Relaxed surfaces of TeVO4 (P21/c)

Miller indices refer to the conventional cell with roughly a = 4.4 Å, b = 13.5 Å, c = 5.5 Å, beta = 91.7°. A slab's termination, or an adsorbate's site, needn't be the most stable one. Unless it was free, the lattice is the bulk crystal's, which may come from another functional.

A (010) slab (16 O, 4 Te and 4 V atoms, net moment 4 μB), relaxed in r2SCAN:
24
Lattice="4.4602 0 0 -0.1047 5.4051 0 0 0 26.7199" pbc="T T F"
O 0.746 3.477 7.25
O 1.166 0.755 7.748
Te 4.356 2.059 8.11
V 1.371 4.552 8.754
O 2.983 4.442 8.857
O 0.755 2.834 9.687
O 0.846 0.113 10.35
O 3.024 1.746 11.138
V 1.412 1.804 11.22
Te 4.186 4.625 11.868
O 1.037 3.375 12.274
O 0.752 0.713 12.717
O 3.603 4.692 14.003
O 3.318 2.03 14.446
Te 0.169 0.78 14.852
V 2.943 3.601 15.5
O 1.331 3.659 15.582
O 3.509 5.292 16.37
O 3.601 2.572 17.033
O 1.372 0.963 17.863
V 2.985 0.853 17.966
Te -0.001 3.346 18.61
O 3.19 4.65 18.972
O 3.609 1.928 19.47

A (100) slab (48 O, 12 Te and 12 V atoms, net moment 12 μB), relaxed in r2SCAN:
72
Lattice="5.4061 0 0 0 13.4595 0 0 0 29.5756" pbc="T T F"
O 3.76 2.123 7.117
O 1.057 4.607 7.117
V 3.651 2.138 8.676
V 0.948 4.591 8.676
O 2.07 1.075 9.112
O 4.773 5.654 9.112
O 5.349 3.016 9.35
O 2.646 3.713 9.35
O 4.718 0.639 9.533
O 2.015 6.091 9.533
Te 1.918 8.117 10.055
Te 4.621 12.073 10.055
Te 0.824 1.569 10.371
Te 3.527 5.161 10.371
O 3.501 7.446 10.919
O 2.826 9.787 10.912
O 0.123 10.402 10.912
O 0.798 12.743 10.919
O 0.693 7.848 11.415
O 3.396 12.341 11.415
O 3.657 2.263 11.729
O 0.954 4.467 11.729
V 4.492 8.941 11.674
V 1.789 11.249 11.674
V 3.55 2.175 13.332
V 0.847 4.555 13.332
O 4.332 9.048 13.274
O 1.629 11.141 13.274
O 1.975 1.102 13.678
O 4.678 5.628 13.678
O 5.251 3.012 13.964
O 2.548 3.718 13.964
O 4.607 0.66 14.051
O 1.904 6.07 14.051
Te 1.824 8.206 14.598
Te 4.527 11.984 14.598
Te 0.707 1.476 14.977
Te 3.41 5.254 14.977
O 3.329 7.39 15.525
O 0.626 12.799 15.525
O 2.686 9.742 15.612
O 5.389 10.448 15.612
O 0.555 7.832 15.897
O 3.258 12.358 15.897
V 4.387 8.904 16.243
V 1.683 11.285 16.243
O 3.604 2.318 16.302
O 0.901 4.411 16.302
O 4.28 8.993 17.847
O 1.577 11.197 17.847
V 3.445 2.211 17.901
V 0.742 4.519 17.901
O 1.837 1.118 18.161
O 4.54 5.612 18.161
O 4.436 0.716 18.657
O 5.111 3.058 18.663
O 2.408 3.672 18.663
O 1.733 6.013 18.657
Te 1.706 8.299 19.205
Te 4.409 11.89 19.205
Te 0.612 1.387 19.52
Te 3.315 5.343 19.52
O 3.219 7.368 20.043
O 0.516 12.821 20.043
O 2.587 9.746 20.225
O 5.29 10.443 20.225
O 0.46 7.805 20.464
O 3.163 12.384 20.464
V 4.285 8.868 20.9
V 1.582 11.321 20.9
O 4.176 8.853 22.459
O 1.473 11.336 22.459

A (011) slab (48 O, 12 Te and 12 V atoms, net moment 8 μB), relaxed in r2SCAN:
72
Lattice="4.4602 0 0 -0.1047 14.5042 0 0 0 29.2466" pbc="T T F"
O 0.477 13.263 7.6
Te 1.19 6.693 7.79
Te 3.387 12.143 7.838
O 0.671 4.878 7.856
O 2.77 0.339 8.003
O 4.138 10.446 8.122
O 4.022 7.557 8.222
V 1.186 0.388 8.313
O 0.695 2.016 8.294
O 1.93 8.966 9.241
O 2.776 3.59 9.306
V 1.182 3.699 9.265
V 3.533 9.031 9.346
O 3.053 12.567 9.601
O 1.008 0.101 10.069
O 1.016 5.359 10.436
O 0.636 2.759 10.948
O 4.02 7.804 10.923
O 3.716 10.195 10.927
Te 4.068 1.066 10.967
V 2.948 11.885 11.378
Te 4.232 5.745 11.741
O 1.361 11.818 11.662
O 3.558 13.656 11.885
Te 0.248 9.042 12.273
O 0.61 0.958 12.608
O 2.921 2.75 12.678
V 1.302 2.77 12.835
O 0.717 7.003 12.914
O 0.686 4.586 13.149
O 3.631 11.661 13.28
Te 0.121 13.403 13.511
O 3.352 9.047 13.552
O 2.872 5.867 14.48
V 1.263 5.96 14.505
O 3.224 14.113 14.552
O 1.027 2.405 14.694
V 2.988 10.558 14.742
O 1.379 10.651 14.767
Te 4.13 3.116 15.735
O 0.899 7.472 15.695
O 0.62 4.858 15.967
O 3.564 11.932 16.097
O 3.534 9.515 16.333
V 2.949 13.748 16.411
O 3.746 1.056 16.638
O 1.33 13.769 16.569
Te 4.003 7.477 16.973
O 0.693 2.863 17.361
Te 0.019 10.774 17.506
O 2.89 4.7 17.585
V 1.303 4.633 17.868
Te 0.288 0.949 18.28
O 0.535 6.323 18.32
O 0.231 8.714 18.324
O 3.615 13.76 18.299
O 3.234 11.159 18.811
O 3.348 1.914 19.178
O 1.198 3.951 19.646
V 0.718 7.488 19.901
O 1.475 12.929 19.941
O 2.321 7.552 20.006
V 3.068 12.82 19.981
V 3.169 1.626 20.934
O 0.228 8.961 21.025
O 3.556 14.502 20.952
O 0.113 6.073 21.125
O 1.586 1.675 21.244
Te 0.864 4.376 21.408
O 3.58 11.641 21.391
Te 3.061 9.825 21.457
O 3.774 3.256 21.647

A (121) slab (64 O, 16 Te and 16 V atoms, net moment 16 μB), relaxed in r2SCAN:
96
Lattice="7.0748 0 0 -1.319 15.0865 0 0 0 26.1004" pbc="T T F"
O 6.025 0.822 6.802
O 3.774 9.928 7.216
O -0.998 13.512 7.45
O 6.344 6.24 7.576
O 1.559 8.034 7.625
Te 6.224 4.369 7.693
O 0.95 3.873 7.87
O 3.519 5.06 7.947
V 5.152 14.966 8.012
O 1.428 11.23 8.166
Te 4.173 8.47 8.36
O 5.989 8.771 8.385
Te 3.264 11.511 8.443
V 0.382 7.476 8.546
V -0.059 12.362 8.516
Te 2.54 0.58 8.783
V 2.396 4.515 8.949
O 3.804 14.585 8.939
O 0.676 0.743 9.049
O 1.107 13.658 9.248
O 2.848 2.583 9.372
O 1.308 6.014 9.529
O 6.023 11.746 9.645
O 3.648 9.925 9.67
O 0.712 8.235 10.359
O 3.18 12.16 10.4
O 5.631 6.396 10.456
O 3.012 0.495 10.638
O 3.373 4.57 10.724
O 5.212 2.362 10.865
O 0.729 3.535 11.015
V 2.086 13.666 10.988
Te 3.421 2.642 11.251
Te 1.305 6.709 11.411
O 3.103 7.176 11.393
V 4.132 10.766 11.447
V 4.553 5.896 11.541
O 5.553 9.49 11.622
Te 0.292 9.91 11.664
Te 5.314 14.044 11.811
V 6.656 2.967 11.992
O 0.985 13.081 12.015
O 3.505 14.273 12.128
O 5.279 12.081 12.32
O -0.086 1.049 12.42
O 5.492 4.428 12.535
O 3.035 10.322 12.541
O 0.841 8.42 12.781
O 4.915 6.667 13.319
O 2.721 4.765 13.56
O 0.264 10.658 13.566
O 5.842 14.038 13.681
O 0.477 3.005 13.781
O 2.251 0.814 13.973
O 4.771 2.005 14.085
V -0.9 12.12 14.109
Te 0.442 1.042 14.289
Te 5.464 5.177 14.436
O 0.202 5.596 14.479
V 1.202 9.19 14.56
V 1.624 4.32 14.653
O 2.653 7.911 14.708
Te 4.451 8.378 14.689
Te 2.335 12.445 14.849
V 3.67 1.421 15.112
O 5.027 11.551 15.085
O 0.544 12.724 15.235
O 2.383 10.516 15.376
O 2.744 14.592 15.462
O 0.124 8.69 15.644
O 2.576 2.926 15.701
O 5.044 6.852 15.741
O 2.107 5.161 16.43
O -0.267 3.341 16.455
O 4.447 9.073 16.571
O 2.908 12.504 16.729
O 4.649 1.429 16.852
O 5.08 14.343 17.052
O 1.951 0.502 17.161
V 3.359 10.571 17.152
Te 3.216 14.507 17.317
V 5.815 2.724 17.585
V 5.374 7.61 17.554
Te 2.492 3.576 17.657
O -0.233 6.316 17.716
Te 1.583 6.616 17.741
O 4.328 3.857 17.934
V 0.604 0.12 18.088
O 2.236 10.026 18.153
O 4.805 11.214 18.231
Te -0.468 10.717 18.407
O 4.197 7.053 18.476
O -0.588 8.846 18.524
O 6.754 1.574 18.65
O 1.982 5.159 18.885
O -0.269 14.264 19.299

A (130) slab (64 O, 16 Te and 16 V atoms, net moment 16 μB), relaxed in r2SCAN:
96
Lattice="5.4061 0 0 0.2591 18.9772 0 0 0 31.7446" pbc="T T F"
O 3.892 14.669 7.104
Te 2.307 15.645 7.306
O 1.132 14.361 7.922
V 4.877 15.012 8.775
O 3.17 16.227 8.938
O 0.506 16.566 9.272
O 4.622 13.95 9.947
Te 4.918 18.415 10.055
O 3.732 3.93 10.314
O 3.695 11.101 10.462
Te 2.23 12.252 10.533
V 2.064 16.618 10.534
O 2.094 1.752 10.986
O 4.761 1.175 11.081
O 3.683 17.554 11.13
O 1.06 18.135 11.123
O 0.947 11.073 11.157
V 3.641 2.856 11.451
O 1.911 15.353 11.512
V 4.716 11.586 12.055
O 1.103 5.793 12.215
O 3.022 12.753 12.243
Te 0.904 1.38 12.35
O 5.354 3.057 12.516
O 0.293 13.161 12.702
O 2.581 3.407 13.019
Te 4.807 14.966 13.115
O 4.543 10.502 13.231
V 0.962 4.617 13.25
O 3.672 0.649 13.723
Te 2.103 8.853 13.72
O 3.559 7.703 13.793
V 1.955 13.32 13.792
O 4.9 16.849 14.211
O 4.774 4.935 14.331
O 3.545 14.307 14.304
O 0.908 14.875 14.333
O 2.251 17.428 14.266
O 0.81 7.791 14.506
V 3.831 18.422 14.781
Te 3.514 3.71 14.879
O 2.015 4.946 14.891
O 1.84 12.128 14.866
O 0.999 2.164 15.147
V 4.567 8.353 15.319
O 2.876 9.517 15.407
Te 0.988 16.808 15.473
O 5.518 18.576 15.824
O 0.147 9.947 15.921
O 2.531 0.029 16.337
Te 4.678 11.716 16.272
V 0.839 1.193 16.426
O 4.407 7.382 16.597
O 3.391 4.6 16.854
Te 1.892 5.836 16.866
O 3.825 16.396 16.879
V 1.835 10.101 16.964
O 4.596 1.755 17.239
O 0.632 4.611 17.414
O 4.757 13.648 17.412
O 2.12 14.217 17.44
O 3.414 11.096 17.478
O 0.765 11.674 17.534
Te 3.303 0.693 18.025
O 1.847 1.844 17.951
O 1.734 8.897 18.022
V 3.71 15.204 17.952
V 4.444 4.929 18.494
O 1.122 18.021 18.514
Te 0.858 13.557 18.63
O 2.825 6.14 18.725
O 5.372 15.362 19.043
O 5.458 6.489 19.229
Te 4.502 8.166 19.395
O 4.303 3.753 19.529
O 2.643 15.771 19.502
V 0.95 16.937 19.689
O 3.754 13.17 20.232
V 1.765 6.69 20.293
O 4.605 10.388 20.622
O 1.982 10.969 20.614
O 4.718 17.45 20.587
O 0.645 8.371 20.663
O 3.312 7.794 20.758
V 3.601 11.905 21.211
Te 3.435 16.271 21.211
O 1.97 17.422 21.283
O 1.674 5.616 21.431
Te 0.747 10.108 21.69
O 1.043 14.573 21.798
O 5.159 11.957 22.472
O 2.495 12.296 22.806
V 0.788 13.511 22.969
O 4.533 14.162 23.823
Te 3.358 12.878 24.439
O 1.773 13.854 24.641

A (11-1) slab (64 O, 16 Te and 16 V atoms, net moment 12 μB), relaxed in r2SCAN with the first 40 atoms held:
96
Lattice="6.9416 0 0 -2.7986 13.9003 0 0 0 28.196" pbc="T T F"
Te 5.6 4.741 11.711
O 6.495 1.603 11.756
V 2.285 10.946 11.835
V 2.585 3.975 11.916
O 3.848 5.485 12.132
O 0.593 9.974 12.243
Te 3.529 0.648 12.449
Te -0.73 11.517 12.385
O 1.022 12.372 12.377
O -1.022 13.693 12.457
O 2.206 2.191 12.59
O -1.05 6.68 12.701
V 0.213 8.19 12.918
V 0.514 1.219 12.998
Te 4.14 7.424 13.122
O 3.245 10.562 13.077
O 1.605 4.69 13.416
O -1.479 8.843 13.744
O 4.423 3.372 14.006
O 3.677 13.768 13.965
O 1.174 7.925 14.19
O -0.878 11.43 14.231
O 0.135 2.454 14.452
O 3.992 6.607 14.78
O 2.352 0.735 15.118
Te 1.457 3.873 15.074
V -1.858 10.078 15.198
V 5.384 3.107 15.278
O -0.295 4.617 15.495
O 3.391 9.107 15.606
Te 2.068 10.65 15.747
O 3.821 11.504 15.739
O 1.777 12.826 15.819
Te 3.529 13.68 15.811
O 5.005 1.323 15.953
O 1.749 5.812 16.064
V 3.012 7.322 16.28
V 3.313 0.351 16.361
O -0.898 9.694 16.44
Te -0.003 6.556 16.484
O 5.407 5.123 7.249
O -0.039 11.508 7.237
O 1.123 3.889 7.779
Te 0.526 1.825 8.288
V -0.51 4.887 8.425
O 3.437 2.727 8.592
Te 2.465 4.987 8.644
O 0.985 6.184 8.628
O -1.248 7.838 8.576
V -0.904 11.56 8.578
O -2.11 12.996 8.554
O 4.77 10.307 8.731
O 5.657 0.679 8.916
Te 3.019 12.64 9.013
O 6.127 3.088 9.129
O 3.108 7.523 9.296
V 4.639 8.648 9.465
V 4.524 2.117 9.645
Te 1.434 8.342 9.764
O 0.152 11.58 9.872
O 5.596 5.511 10.035
O 1.804 4.359 10.404
O 2.577 9.776 10.372
O 3.67 0.713 10.599
O 3.231 12.363 10.822
O -1.708 8.664 11.017
O 4.252 3.294 11.163
O 1.202 7.472 11.4
O 4.395 3.825 16.796
O 1.345 8.004 17.033
O 0.364 2.633 17.179
O -0.433 12.834 17.374
O 1.927 10.585 17.597
O 3.02 1.521 17.824
O 3.793 6.938 17.792
O 0.001 5.786 18.161
O 2.647 13.618 18.324
Te 4.163 2.955 18.432
V 1.073 9.18 18.551
V 0.958 2.649 18.731
O 2.489 3.774 18.9
O -0.53 8.209 19.067
Te -0.22 12.558 19.183
O -0.06 10.618 19.28
O 0.827 0.99 19.465
O -0.096 3.459 19.62
O 4.613 5.113 19.568
Te 3.132 6.311 19.552
O 2.16 8.57 19.604
O -2.033 12.201 19.642
V 3.703 13.637 19.618
V -0.834 6.41 19.771
Te -1.87 9.472 19.908
O 4.474 7.408 20.417
O 0.19 6.174 20.947
O 2.838 13.689 20.959

A (111) slab (64 O, 16 Te and 16 V atoms, net moment 16 μB), relaxed in r2SCAN:
96
Lattice="7.0748 0 0 2.8779 13.8841 0 0 0 28.9008" pbc="T T F"
O 8.349 6.459 7.376
O 6.512 4.583 7.927
O 5.922 7.313 8.101
Te 6.324 2.597 8.194
O 6.276 0.325 8.348
O 3.509 3.838 8.406
V 7.26 6.074 8.455
Te 4.064 7.284 8.477
O 1.053 2.439 8.625
O 3.744 9.09 8.82
O 3.288 11.693 9.224
V 2.422 3.478 9.511
V 9.402 13.089 9.59
O 1.304 5.054 9.74
O 7.777 7.358 9.975
Te 5.359 13.533 10.178
O 2.922 1.734 10.339
V 4.09 10.266 10.323
O 7.997 12.727 10.39
O 5.633 5.658 10.581
O 0.67 0.012 10.693
O 5.558 9.03 10.794
Te 7.385 9.351 10.798
O 5.343 11.676 10.954
O 3.388 3.953 11.232
O 3.085 6.619 11.323
Te 8.352 6.175 11.405
O 3 10.006 11.487
V 4.547 5.41 11.75
O 5.26 1.844 11.838
O 0.766 3.041 11.764
O 5.94 13.838 11.985
Te 3.464 2.168 12.157
O 7.899 8.165 12.255
O 7.406 10.525 12.459
V 6.253 12.054 12.72
V 6.683 2.681 12.825
O 5.495 4.214 13.043
O 4.931 6.567 13.301
Te 9.486 12.613 13.439
O 7.006 0.904 13.633
O 7.675 12.883 13.733
V 8.308 9.335 13.786
O 5.133 11.688 13.825
O 2.756 4.756 13.961
O 2.664 8.111 14.232
Te 4.472 8.531 14.172
O 2.424 10.78 14.313
O 7.529 3.105 14.587
Te 5.48 5.353 14.729
O 7.289 5.773 14.669
O 7.197 9.129 14.94
O 4.82 2.196 15.076
V 1.645 4.549 15.115
O 2.278 1.002 15.168
O 2.947 12.981 15.268
Te 0.467 1.271 15.461
O 5.022 7.317 15.599
O 4.457 9.67 15.857
V 3.269 11.203 16.076
V 3.699 1.83 16.181
O 2.547 3.359 16.442
O 2.054 5.72 16.646
Te 6.488 11.716 16.744
O 4.013 0.046 16.916
O 9.187 10.843 17.137
O 4.692 12.04 17.063
V 5.406 8.475 17.151
O 6.952 3.878 17.413
Te 1.601 7.709 17.496
O 6.867 7.265 17.578
O 6.564 9.931 17.668
O 4.61 2.208 17.947
Te 2.568 4.533 18.103
O 4.395 4.855 18.107
O 9.282 13.872 18.208
O 4.32 8.226 18.32
O 1.956 1.157 18.511
V 5.863 3.618 18.577
O 7.031 12.15 18.562
Te 4.594 0.351 18.723
O 2.176 6.526 18.926
O 8.649 8.83 19.16
V 0.55 0.795 19.311
V 7.53 10.406 19.389
O 6.665 2.191 19.677
O 6.209 4.794 20.081
O 8.9 11.445 20.276
Te 5.888 6.601 20.424
V 2.693 7.81 20.446
O 6.443 10.046 20.495
O 3.676 13.559 20.553
Te 3.629 11.287 20.707
O 4.031 6.571 20.8
O 3.441 9.301 20.973
O 1.604 7.425 21.525

A (120) slab (48 O, 12 Te and 12 V atoms, net moment 12 μB), relaxed in r2SCAN:
72
Lattice="5.4061 0 0 0.1727 16.1463 0 0 0 28.1377" pbc="T T F"
O 3.781 11.095 7.284
Te 2.194 12.082 7.28
O 1.018 10.973 8.166
O 3.727 3.687 8.789
O 3.045 12.997 8.761
V 4.752 11.766 8.86
O 0.369 13.405 9.05
Te 4.805 15.347 9.411
O 2.078 1.686 9.875
O 4.735 1.128 10.072
V 3.631 2.856 10.114
O 4.49 10.947 10.207
O 1.1 5.879 10.278
V 1.948 13.704 10.254
O 0.954 15.322 10.51
O 3.572 14.737 10.647
O 5.348 3.251 11.125
Te 2.105 9.239 11.148
Te 0.873 1.553 11.268
O 3.601 8.163 11.39
O 2.591 3.719 11.542
V 0.961 4.93 11.526
O 1.79 12.675 11.473
O 0.839 8.329 12.138
O 4.774 5.472 12.517
O 2.894 10.225 12.651
O 3.679 1.126 12.794
V 4.584 9.051 12.813
O 0.165 10.732 13.046
O 2.011 5.582 13.073
Te 4.689 12.555 13.095
Te 3.516 4.375 13.293
O 2.149 15.221 13.745
O 4.783 14.64 13.831
O 1.004 2.88 13.893
V 3.564 0.147 14.061
V 1.842 11.072 14.077
O 4.402 8.339 14.245
O 0.796 12.726 14.307
O 3.43 12.145 14.392
Te 1.89 6.845 14.845
Te 0.89 14.811 15.043
O 5.242 0.488 15.091
O 3.395 5.638 15.064
V 0.822 2.169 15.325
O 1.728 10.094 15.344
O 2.513 0.995 15.486
O 0.632 5.748 15.621
O 4.567 2.89 16
V 4.445 6.289 16.612
O 2.815 7.501 16.596
O 1.805 3.057 16.747
O 3.789 14.691 16.665
Te 4.533 9.667 16.87
Te 3.301 1.98 16.99
O 5.464 7.969 17.013
O 2.006 12.629 17.491
O 4.625 12.044 17.627
O 0.916 0.272 17.93
O 4.306 5.341 17.859
V 3.631 13.662 17.884
V 1.775 8.364 18.024
O 0.671 10.092 18.065
O 3.328 9.534 18.263
Te 0.774 12.019 18.727
O 5.21 13.961 19.088
O 1.679 7.532 19.349
V 0.827 15.6 19.278
O 2.534 14.369 19.377
O 4.388 0.247 19.972
O 1.625 0.125 20.854
Te 3.385 15.284 20.858

A (10-1) slab (64 O, 16 Te and 16 V atoms, net moment 12 μB), relaxed in r2SCAN with the first 44 atoms held:
96
Lattice="6.9416 0 0 0 13.4595 0 0 0 29.3457" pbc="T T F"
O 6.044 11.232 11.589
Te 1.457 5.255 11.721
O 6.647 6.08 11.942
V 3.012 8.895 12.027
V 5.384 4.564 12.11
O 1.749 7.379 12.195
Te 6.938 8.205 12.416
O 2.352 2.227 12.547
O 1.921 12.361 12.489
O 1.32 9.734 12.664
O 5.005 3.005 13.209
O 3.973 8.957 13.325
O 4.404 5.631 13.383
Te 6.327 1.475 13.457
O 4.575 0.65 13.678
V 3.313 2.166 13.846
V 0.94 11.294 13.763
O 6.619 12.81 13.931
O 6.791 7.829 14.226
Te 4.867 11.984 14.152
O 0.28 4.503 14.284
O 6.19 10.455 14.401
O 2.933 3.725 14.945
O 2.332 1.099 15.12
O 1.901 11.232 15.062
Te 4.256 5.255 15.194
O 2.504 6.08 15.415
V 5.81 8.895 15.5
V 1.241 4.564 15.582
O 4.548 7.379 15.667
Te 2.796 8.205 15.889
O 5.15 2.227 16.02
O 4.719 12.361 15.962
O 4.118 9.734 16.137
O 0.862 3.005 16.682
O 6.771 8.957 16.798
Te 2.185 1.475 16.93
O 0.261 5.631 16.856
O 0.432 0.65 17.151
V 3.739 11.294 17.236
V 6.111 2.166 17.319
O 2.476 12.81 17.404
Te 0.724 11.984 17.625
O 3.079 4.503 17.757
O 1.304 4.529 7.353
O 0.767 9.318 7.44
O 3.967 3.482 8.034
O 3.749 5.952 8.419
V 2.357 4.53 8.535
O 5.803 7.481 8.585
Te 5.441 4.403 8.703
V 6.874 8.992 8.759
Te 3.953 7.812 8.879
O 6.252 2.609 9.131
O 5.476 10.087 9.086
O 6.115 12.652 9.408
Te 3.339 1.36 9.56
O 2.037 2.952 9.618
O 1.519 5.612 9.905
O 0.991 8.868 10.043
O 1.599 0.658 10.152
V 5.248 11.538 10.168
O 3.658 12.708 10.19
V 0.442 2.168 10.375
O 4.637 4.484 10.49
O 3.967 7.738 10.728
Te 1.997 11.831 10.705
O 3.334 10.421 10.933
O 0.16 3.697 11.495
O 6.452 1.112 11.636
O 2.671 7.841 17.71
O 2.021 10.427 17.851
O 5.789 3.691 18.413
O 5.156 1.008 18.618
Te 0.185 5.101 18.64
O 4.486 11.214 18.856
V 1.739 8.898 18.97
V 3.875 4.808 19.177
O 5.465 5.978 19.156
O 0.583 7.387 19.193
O 1.191 2.139 19.303
O 0.662 12.342 19.441
O 0.144 9.681 19.728
Te 5.784 8.09 19.786
O 3.008 5.922 19.938
O 2.871 9.339 20.215
O 3.647 3.358 20.26
Te 5.17 1.082 20.466
V 2.249 2.262 20.586
Te 3.682 11.132 20.643
O 3.32 0.751 20.761
V 6.766 11.26 20.811
O 5.374 12.681 20.927
O 5.156 10.211 21.312
O 1.415 2.588 21.906
O 0.878 11.258 21.993

A (110) slab (48 O, 12 Te and 12 V atoms, net moment 12 μB), relaxed in r2SCAN:
72
Lattice="5.4061 0 0 0.0864 14.179 0 0 0 27.4128" pbc="T T F"
O 3.802 4.585 7.059
Te 2.154 10.5 7.715
O 1.186 7.04 7.925
O 3.746 9.647 8.165
V 3.712 4.085 8.542
O 2.148 2.915 8.603
Te 4.689 0.297 8.684
O 2.963 11.989 8.696
O 4.796 2.375 8.848
O 0.27 12.558 8.914
O 0.958 9.978 9.012
V 4.672 10.93 9.31
O 0.032 4.699 9.418
V 1.046 6.431 9.372
O 0.842 0.604 9.744
O 2.717 5.337 9.7
Te 0.895 3.024 9.949
V 1.902 13.126 9.941
O 3.443 0.044 10.023
O 4.865 7.241 10.16
O 2.099 7.518 10.674
O 4.409 10.668 10.867
Te 3.6 6.386 11.187
O 3.767 3.102 11.445
O 1.748 12.505 11.408
Te 1.994 9.263 11.924
O 1.036 5.202 12.146
O 3.518 8.23 12.529
O 2.055 1.386 12.931
V 3.636 2.518 12.942
O 0.731 8.493 13.045
Te 4.683 12.823 13.106
O 4.679 0.853 13.222
O 2.87 10.427 13.387
O 0.164 11.063 13.576
V 0.934 4.78 13.699
V 4.558 9.399 13.713
O 5.328 3.116 13.837
O 2.622 3.752 14.026
O 0.813 13.326 14.191
Te 0.809 1.356 14.307
O 4.761 5.686 14.368
V 1.857 11.661 14.471
O 3.437 12.793 14.481
O 1.975 5.949 14.883
O 4.456 8.977 15.267
Te 3.498 4.916 15.489
O 3.745 1.674 16.005
O 1.725 11.077 15.968
Te 1.893 7.793 16.226
O 1.083 3.511 16.546
O 3.393 6.661 16.738
O 0.628 6.938 17.253
O 2.05 14.135 17.39
V 3.591 1.053 17.472
Te 4.597 11.155 17.464
O 2.775 8.842 17.713
O 4.65 13.575 17.669
V 4.446 7.748 18.041
O 5.46 9.48 17.995
V 0.82 3.249 18.102
O 4.535 4.201 18.401
O 5.222 1.621 18.498
O 0.697 11.804 18.565
O 2.529 2.19 18.717
Te 0.804 13.882 18.729
O 3.344 11.264 18.81
V 1.78 10.094 18.871
O 1.746 4.532 19.247
O 4.307 7.139 19.488
Te 3.338 3.679 19.698
O 1.691 9.594 20.354

A (12-2) slab (80 O, 20 Te and 20 V atoms, net moment 16 μB), relaxed in r2SCAN with the first 68 atoms held:
120
Lattice="10.3409 0 0 2.7359 14.2442 0 0 0 29.4133" pbc="T T F"
O 5.929 9.079 11.627
V 1.664 1.019 11.772
O 11.099 9.76 11.863
O 3.479 10.583 11.864
O 2.537 4.556 12.148
O 6.436 11.681 12.14
O 11.346 12.177 12.079
Te 8.176 0.055 12.446
O 7.968 4.908 12.503
O 9.978 6.283 12.505
V 11.111 7.906 12.451
V 6.835 3.286 12.557
Te 9.77 11.137 12.562
O 5.068 6.635 12.86
O 9.336 13.259 12.928
O 3.905 13.755 12.867
O 4.126 0.609 13.144
O 6.847 1.431 13.145
V 5.941 10.172 13.236
O 2.111 7.669 13.322
O 1.676 2.112 13.381
Te 8.402 6.802 13.528
Te 3.006 3.626 13.683
O 9.731 8.316 13.83
O 9.296 2.759 13.889
V 5.467 0.256 13.975
O 4.561 8.997 14.065
O 7.282 9.82 14.067
O 10.239 10.918 14.343
O 4.808 11.414 14.282
O 6.339 3.793 14.351
Te 4.374 13.536 14.648
O 1.429 4.145 14.706
O 3.44 5.52 14.708
V 4.573 7.143 14.654
V 10.637 2.522 14.76
Te 3.231 10.373 14.765
O 8.871 5.872 15.063
O 2.797 12.495 15.131
O 7.707 12.992 15.07
O 0.308 0.668 15.348
O 10.664 14.09 15.347
V 9.743 9.409 15.439
O 5.914 6.906 15.525
O 5.479 1.349 15.584
Te 1.863 6.039 15.731
Te 6.808 2.863 15.886
O 3.193 7.553 16.033
O 2.758 1.996 16.092
V 12.005 13.737 16.177
O 8.363 8.234 16.268
O 11.084 9.056 16.27
O 3.7 10.155 16.546
O 8.61 10.651 16.485
O 10.142 3.03 16.554
O 5.232 3.382 16.909
O 7.242 4.757 16.91
V 8.375 6.38 16.857
Te 8.176 12.773 16.851
V 4.099 1.759 16.963
Te 7.034 9.61 16.968
O 2.332 5.109 17.265
O 6.6 11.732 17.334
O 11.51 12.229 17.273
O 4.126 13.327 17.55
V 3.205 8.646 17.642
O 6.847 14.149 17.551
O 9.281 0.586 17.787
O 8.799 5.175 7.137
O 11.119 5.763 8.328
V 9.697 4.926 8.424
Te 11.981 12.839 8.363
O 9.481 0.446 8.616
O 7.375 2.086 8.615
O 9.777 3.194 9.117
Te 2.217 7.746 9.349
V 8.629 1.809 9.507
O 2.089 9.637 9.493
O 3.676 4.756 9.613
O 2.627 12.244 9.899
O 8.827 5.517 9.985
Te 5.681 12.172 10.485
O 11.347 7.303 10.647
O 3.674 7.781 10.643
O 7.827 0.364 10.659
O 5.362 13.982 10.661
O 2.862 2.277 10.873
V 3.71 3.751 10.869
V 2.153 10.832 10.999
O 10.57 1.356 11.131
O 8.182 2.916 11.126
Te 5.434 7.341 11.197
Te 9.478 4.397 11.355
O 5.336 3.608 11.71
O 9.873 6.057 17.703
Te 5.732 5.268 18.058
Te 9.776 2.325 18.217
O 7.028 6.75 18.287
O 4.64 8.309 18.283
V 5.452 13.077 18.414
V 1.159 5.914 18.545
O 2.007 7.389 18.54
O 1.195 1.885 18.771
O 3.863 2.363 18.766
O 7.383 9.302 18.754
O 2.243 9.928 18.752
Te 12.265 11.737 18.929
O 6.383 4.149 19.428
O 4.978 11.666 19.514
O 1.193 4.91 19.801
O 2.78 0.028 19.921
V 6.581 7.856 19.906
Te 2.652 1.92 20.064
O 5.433 6.471 20.296
O 7.835 7.58 20.798
O 5.729 9.22 20.797
V 5.513 4.739 20.989
O 4.091 3.902 21.085
Te 5.965 11.07 21.05
O 6.411 4.491 22.276
